Relaxed crystal structures

Ca3LaBiTe3 (P4/mmm), relaxed in r2SCAN:
{"group": "P4/mmm", "cell": {"a": 6.487, "c": 6.45}, "sites": [["La", "1a", 0, 0, 0], ["Bi", "1b", 0, 0, 0.5], ["Ca", "1c", 0.5, 0.5, 0], ["Ca", "2e", 0, 0.5, 0.5], ["Te", "2f", 0, 0.5, 0], ["Te", "1d", 0.5, 0.5, 0.5]]}

Ca4LaBiTe4 (I4/m), relaxed in r2SCAN:
{"group": "I4/m", "cell": {"a": 10.201, "c": 6.458}, "sites": [["La", "2a", 0, 0, 0], ["Bi", "2b", 0, 0, 0.5], ["Ca", "8h", 0.2024, 0.3996, 0], ["Te", "8h", 0.3037, 0.0989, 0]]}

Sr4LaBiTe4 (I4/m), relaxed in r2SCAN:
{"group": "I4/m", "cell": {"a": 10.612, "c": 6.674}, "sites": [["La", "2a", 0, 0, 0], ["Bi", "2b", 0, 0, 0.5], ["Sr", "8h", 0.2019, 0.4018, 0], ["Te", "8h", 0.2958, 0.0962, 0]]}

SrLa5BiSe7 (P1), relaxed in r2SCAN:
{"group": "P1", "cell": {"a": 7.989, "b": 7.987, "c": 7.99, "alpha": 109.31, "beta": 109.14, "gamma": 109.19}, "sites": [["Sr", "1a", 0.25, 0.625, 0.375], ["La", "1a", 0.7425, 0.8604, 0.1177], ["La", "1a", 0.3767, 0.2429, 0.6229], ["La", "1a", 0.1231, 0.7293, 0.8648], ["La", "1a", 0.6317, 0.3707, 0.25], ["La", "1a", 0.8647, 0.1124, 0.7372], ["Bi", "1a", 0.1531, 0.1414, 0.1462], ["Se", "1a", 0.5034, -0.0092, 0.3459], ["Se", "1a", -0.0079, 0.3389, 0.4965], ["Se", "1a", 0.3542, 0.4897, -0.0145], ["Se", "1a", 0.6508, 0.6377, 0.6449], ["Se", "1a", 0.501, -0.0041, 0.8561], ["Se", "1a", -0.0032, 0.8497, 0.4966], ["Se", "1a", 0.8471, 0.4884, -0.0088]]}

SrLa5BiS7 (P1), relaxed in r2SCAN:
{"group": "P1", "cell": {"a": 7.721, "b": 7.708, "c": 7.718, "alpha": 109.12, "beta": 108.85, "gamma": 108.98}, "sites": [["Sr", "1a", 0.25, 0.625, 0.375], ["La", "1a", 0.7354, 0.8482, 0.1149], ["La", "1a", 0.3775, 0.238, 0.6291], ["La", "1a", 0.1208, 0.716, 0.8582], ["La", "1a", 0.6385, 0.3662, 0.2509], ["La", "1a", 0.8558, 0.1012, 0.7282], ["Bi", "1a", 0.1533, 0.1367, 0.146], ["S", "1a", 0.5047, -0.015, 0.3457], ["S", "1a", -0.0094, 0.3329, 0.4972], ["S", "1a", 0.3547, 0.4854, -0.0161], ["S", "1a", 0.6474, 0.6269, 0.6407], ["S", "1a", 0.5, -0.0108, 0.8558], ["S", "1a", -0.0048, 0.8435, 0.4948], ["S", "1a", 0.846, 0.4807, -0.0111]]}

La3BiS6 (Pmn21), relaxed in r2SCAN:
{"group": "Pmn2_1", "cell": {"a": 4.108, "b": 7.701, "c": 15.786}, "sites": [["Bi", "2a", 0, 0.525, 0.543], ["La", "2a", 0, 0.0188, 0.949], ["La", "2a", 0, 0.8905, 0.1974], ["La", "2a", 0, 0.3947, 0.2961], ["S", "2a", 0, 0.7547, 0.3837], ["S", "2a", 0, 0.2686, 0.1015], ["S", "2a", 0, 0.8963, 0.7733], ["S", "2a", 0, 0.4003, 0.7106], ["S", "2a", 0, 0.6301, 0.9299], ["S", "2a", 0, 0.108, 0.562]]}

Sr5La19Bi3S29 (P1), relaxed in r2SCAN:
{"group": "P1", "cell": {"a": 15.414, "b": 15.391, "c": 7.697, "alpha": 109.22, "beta": 109.07, "gamma": 109.07}, "sites": [["Sr", "1a", 0.125, 0.3125, 0.375], ["Sr", "1a", 0.6277, 0.3233, 0.3903], ["Sr", "1a", 0.1276, 0.822, 0.3926], ["Sr", "1a", 0.6292, 0.8244, 0.3903], ["Sr", "1a", 0.0645, 0.8754, 0.8842], ["La", "1a", 0.37, 0.4324, 0.1285], ["La", "1a", 0.871, 0.4369, 0.1316], ["La", "1a", 0.3687, 0.9332, 0.1227], ["La", "1a", 0.8787, 0.9391, 0.1307], ["La", "1a", 0.1872, 0.1263, 0.6238], ["La", "1a", 0.6941, 0.1288, 0.6436], ["La", "1a", 0.1907, 0.6276, 0.6418], ["La", "1a", 0.692, 0.6305, 0.6478], ["La", "1a", 0.0627, 0.3679, 0.8696], ["La", "1a", 0.5631, 0.3681, 0.87], ["La", "1a", 0.5652, 0.8685, 0.8747], ["La", "1a", 0.3137, 0.1866, 0.254], ["La", "1a", 0.8225, 0.1949, 0.2677], ["La", "1a", 0.3222, 0.6928, 0.2634], ["La", "1a", 0.8244, 0.6954, 0.2702], ["La", "1a", 0.4318, 0.0623, 0.7431], ["La", "1a", 0.9376, 0.06, 0.7585], ["La", "1a", 0.4287, 0.5599, 0.7399], ["La", "1a", 0.9345, 0.5665, 0.7446], ["Bi", "1a", 0.5802, 0.0785, 0.1608], ["Bi", "1a", 0.0801, 0.5777, 0.1588], ["Bi", "1a", 0.5788, 0.5787, 0.1594], ["S", "1a", 0.0732, 0.0734, 0.1516], ["S", "1a", 0.2522, 0.497, 0.352], ["S", "1a", 0.7546, 0.5035, 0.3611], ["S", "1a", 0.2523, 1.0055, 0.3611], ["S", "1a", 0.7629, 1.0076, 0.3735], ["S", "1a", 0.4947, 0.1761, 0.5049], ["S", "1a", 1.0016, 0.1758, 0.5055], ["S", "1a", 0.4984, 0.6756, 0.5122], ["S", "1a", 0.9996, 0.6754, 0.5113], ["S", "1a", 0.177, 0.2448, 0.9928], ["S", "1a", 0.6802, 0.2528, 0.9968], ["S", "1a", 0.1831, 0.7512, 1.0019], ["S", "1a", 0.685, 0.7589, 1.0066], ["S", "1a", 0.3202, 0.3177, 0.6409], ["S", "1a", 0.8279, 0.3243, 0.6587], ["S", "1a", 0.3274, 0.8244, 0.6559], ["S", "1a", 0.8269, 0.8285, 0.6599], ["S", "1a", 0.253, 0.5021, 0.8668], ["S", "1a", 0.7524, 0.5051, 0.8701], ["S", "1a", 0.2538, 1.0071, 0.8663], ["S", "1a", 0.7558, 1.0068, 0.8758], ["S", "1a", 0.4987, 0.4307, 0.5088], ["S", "1a", 1, 0.4298, 0.5071], ["S", "1a", 0.5009, 0.9325, 0.5085], ["S", "1a", 1.0012, 0.935, 0.5049], ["S", "1a", 0.4248, 0.2517, 1.0008], ["S", "1a", 0.9275, 0.2477, 1], ["S", "1a", 0.4264, 0.75, 1.0014], ["S", "1a", 0.9229, 0.7511, 1.0079]]}

Ba5La19Bi3S29 (P1), relaxed in r2SCAN:
{"group": "P1", "cell": {"a": 15.572, "b": 15.558, "c": 7.739, "alpha": 109.26, "beta": 109.01, "gamma": 108.8}, "sites": [["Ba", "1a", 0.125, 0.3125, 0.375], ["Ba", "1a", 0.6285, 0.3216, 0.3869], ["Ba", "1a", 0.1283, 0.8202, 0.3877], ["Ba", "1a", 0.628, 0.8231, 0.3854], ["Ba", "1a", 0.0649, 0.8733, 0.8805], ["La", "1a", 0.3701, 0.4301, 0.1254], ["La", "1a", 0.871, 0.4346, 0.1301], ["La", "1a", 0.3707, 0.9307, 0.1209], ["La", "1a", 0.8764, 0.9372, 0.1292], ["La", "1a", 0.1874, 0.1257, 0.6217], ["La", "1a", 0.6945, 0.1275, 0.6429], ["La", "1a", 0.1899, 0.6249, 0.6383], ["La", "1a", 0.6913, 0.6293, 0.6461], ["La", "1a", 0.0617, 0.3647, 0.8661], ["La", "1a", 0.5622, 0.3659, 0.8664], ["La", "1a", 0.5619, 0.8641, 0.8657], ["La", "1a", 0.3172, 0.1867, 0.2549], ["La", "1a", 0.8216, 0.1911, 0.2662], ["La", "1a", 0.32, 0.6869, 0.2588], ["La", "1a", 0.8212, 0.6895, 0.2646], ["La", "1a", 0.4329, 0.0634, 0.7432], ["La", "1a", 0.9373, 0.0597, 0.7574], ["La", "1a", 0.4276, 0.558, 0.7367], ["La", "1a", 0.9319, 0.5615, 0.7392], ["Bi", "1a", 0.5796, 0.0726, 0.1555], ["Bi", "1a", 0.0784, 0.572, 0.1517], ["Bi", "1a", 0.5769, 0.5737, 0.1536], ["S", "1a", 0.0693, 0.0728, 0.1528], ["S", "1a", 0.2553, 0.5002, 0.3491], ["S", "1a", 0.7568, 0.507, 0.3597], ["S", "1a", 0.257, 1.0113, 0.363], ["S", "1a", 0.7665, 1.0113, 0.3744], ["S", "1a", 0.4951, 0.174, 0.5087], ["S", "1a", 0.9998, 0.173, 0.5125], ["S", "1a", 0.4967, 0.6717, 0.5128], ["S", "1a", 0.996, 0.6643, 0.5023], ["S", "1a", 0.18, 0.2438, 0.9918], ["S", "1a", 0.6821, 0.2519, 0.9964], ["S", "1a", 0.1871, 0.749, 1.0023], ["S", "1a", 0.6854, 0.758, 1.0039], ["S", "1a", 0.3248, 0.3152, 0.6415], ["S", "1a", 0.8307, 0.321, 0.6585], ["S", "1a", 0.33, 0.8197, 0.6543], ["S", "1a", 0.8275, 0.8252, 0.6587], ["S", "1a", 0.2527, 0.4998, 0.8661], ["S", "1a", 0.7516, 0.5022, 0.8718], ["S", "1a", 0.2617, 1.0102, 0.8703], ["S", "1a", 0.7554, 1.0059, 0.8782], ["S", "1a", 0.4974, 0.4312, 0.5081], ["S", "1a", 0.9978, 0.4281, 0.5064], ["S", "1a", 0.4987, 0.9332, 0.5082], ["S", "1a", 1.0006, 0.9369, 0.5032], ["S", "1a", 0.4219, 0.2493, 0.9933], ["S", "1a", 0.9221, 0.2426, 0.9894], ["S", "1a", 0.4207, 0.7437, 0.9892], ["S", "1a", 0.914, 0.7426, 1.0004]]}
